Relaxed structures: R-3m RbLaSe2(10-11) on P-3m1 SrMg2As2(10-11)

2 cells of RbLaSe2(10-11) on 2 of SrMg2As2(10-11), with [01-1-1] along [2-1-1-3]; the film is strained by +4.1% and −0.9% in the plane and −0.6% along its normal. The learned potential PET-MAD placed the film on the substrate, for up to three pairs of terminations. DFT then relaxed up to 6 Å on each side of the interface, with the rest of the substrate held and the rest of the film rigid, and the same atoms of each slab alone.

The interface (24 As, 10 La, 24 Mg, 10 Rb, 20 Se and 12 Sr atoms), relaxed in r2SCAN+rVV10:
100
Lattice="2.201 8.3142 0 -8.804 0 0 0 0 51.84" pbc="T T F"
Mg -6.604 4.292 6.686
Mg -2.203 4.292 6.686
As -4.403 5.594 7.098
As -0.001 5.594 7.098
Sr -6.605 7.932 7.365
Sr -2.203 7.932 7.365
As -6.605 1.861 7.598
As -2.203 1.861 7.598
Mg -4.403 3.102 8.436
Mg -0.001 3.102 8.436
Mg -4.403 6.01 9.744
Mg -0.001 6.01 9.744
As -6.605 7.331 10.491
As -2.203 7.331 10.491
Sr -6.605 1.328 10.765
Sr -2.203 1.328 10.765
As -4.403 3.625 11.034
As -0.001 3.625 11.034
Mg -6.603 4.927 11.755
Mg -2.201 4.927 11.755
Mg -6.603 7.78 13.143
Mg -2.201 7.78 13.143
As -6.603 0.765 13.902
As -2.201 0.765 13.902
Sr -4.402 3.07 14.143
Sr 0 3.07 14.143
As -6.603 5.376 14.383
As -2.201 5.376 14.383
Mg -4.402 6.675 15.143
Mg 0 6.675 15.143
Mg -6.603 1.213 16.531
Mg -2.201 1.213 16.531
As -4.402 2.513 17.29
As 0 2.513 17.29
Sr -6.603 4.818 17.531
Sr -2.201 4.818 17.531
As -4.402 7.124 17.771
As 0 7.124 17.771
Mg -4.402 0.109 18.531
Mg 0 0.109 18.531
Mg -4.402 2.961 19.919
Mg 0 2.961 19.919
As -6.603 4.245 20.667
As -2.203 4.25 20.685
Sr -4.396 6.557 20.914
Sr -0.007 6.557 20.915
As 0 0.583 21.137
As -4.401 0.555 21.187
Mg -6.577 1.87 21.955
Mg -2.227 1.874 21.956
Mg -6.607 4.756 23.271
Mg -2.2 4.782 23.305
As -4.43 6.064 24.041
As 0.024 6.065 24.042
Sr 0.002 0.072 24.09
Sr -2.204 8.263 24.356
As -6.605 2.282 24.669
As -2.201 2.268 24.66
Mg -4.381 3.676 25.218
Mg -0.024 3.68 25.23
Rb -6.611 6.327 26.868
Se -4.403 4.096 27.716
Se 0.001 4.084 27.729
La -6.595 2.213 28.24
La -2.211 2.254 28.232
Se -4.394 0.365 29.139
Se -0.01 0.361 29.192
Rb -4.315 6.106 30.237
Rb -0.102 6.111 30.234
Se -6.604 3.37 31.037
Se -2.202 3.363 31.049
La -4.405 1.547 31.991
La 0.001 1.55 32.011
Se -4.403 8.01 33.01
Se -0.001 8.01 33.01
Rb -6.604 5.384 33.904
Rb -2.202 5.384 33.904
Se -4.403 2.758 34.8
Se -0.001 2.758 34.8
La -6.604 0.906 35.791
La -2.202 0.906 35.791
Se -6.604 7.367 36.783
Se -2.202 7.367 36.783
Rb -4.403 4.741 37.678
Rb -0.001 4.741 37.678
Se -6.604 2.115 38.573
Se -2.202 2.115 38.573
La -4.403 0.263 39.564
La -0.001 0.263 39.564
Se -4.412 6.662 40.473
Se 0.01 6.667 40.465
Rb -6.543 3.999 41.533
Rb -2.252 3.988 41.523
Se -4.436 1.327 42.347
Se 0.022 1.398 42.406
La -4.385 7.647 43.206
La -0.014 7.743 43.167
Se -2.154 6.116 44.257
Se -6.641 6.165 44.278
Rb 0.032 3.783 45.167

The strained slab of R-3m RbLaSe2(10-11) alone (10 La, 10 Rb and 20 Se atoms), relaxed in r2SCAN+rVV10:
40
Lattice="2.201 8.3142 0 -8.804 0 0 0 0 32" pbc="T T F"
Rb -6.631 6.322 6.609
Se 0.037 3.944 7.513
Se -4.446 3.986 7.536
La -6.593 2.356 8.63
La -2.216 2.44 8.586
Se -0.027 0.37 9.363
Se -4.372 0.457 9.447
Rb -0.061 6.101 10.247
Rb -4.337 6.116 10.255
Se -6.618 3.433 11.337
Se -2.187 3.439 11.326
La -4.399 1.537 12.246
La -0.003 1.513 12.238
Se -4.402 8.007 13.224
Se 0.001 8.007 13.224
Rb -6.602 5.381 14.119
Rb -2.2 5.381 14.119
Se -4.402 2.755 15.014
Se 0 2.755 15.014
La -6.602 0.903 16.005
La -2.2 0.903 16.005
Se -6.603 7.364 16.997
Se -2.201 7.364 16.997
Rb -4.401 4.738 17.892
Rb 0.001 4.738 17.892
Se -6.603 2.112 18.787
Se -2.2 2.112 18.787
La -4.401 0.26 19.779
La 0.001 0.26 19.779
Se -4.411 6.659 20.688
Se 0.011 6.664 20.68
Rb -6.542 3.997 21.747
Rb -2.251 3.985 21.737
Se -4.435 1.324 22.561
Se 0.024 1.395 22.62
La -4.383 7.644 23.421
La -0.013 7.74 23.381
Se -2.153 6.114 24.471
Se -6.64 6.162 24.492
Rb 0.033 3.781 25.381
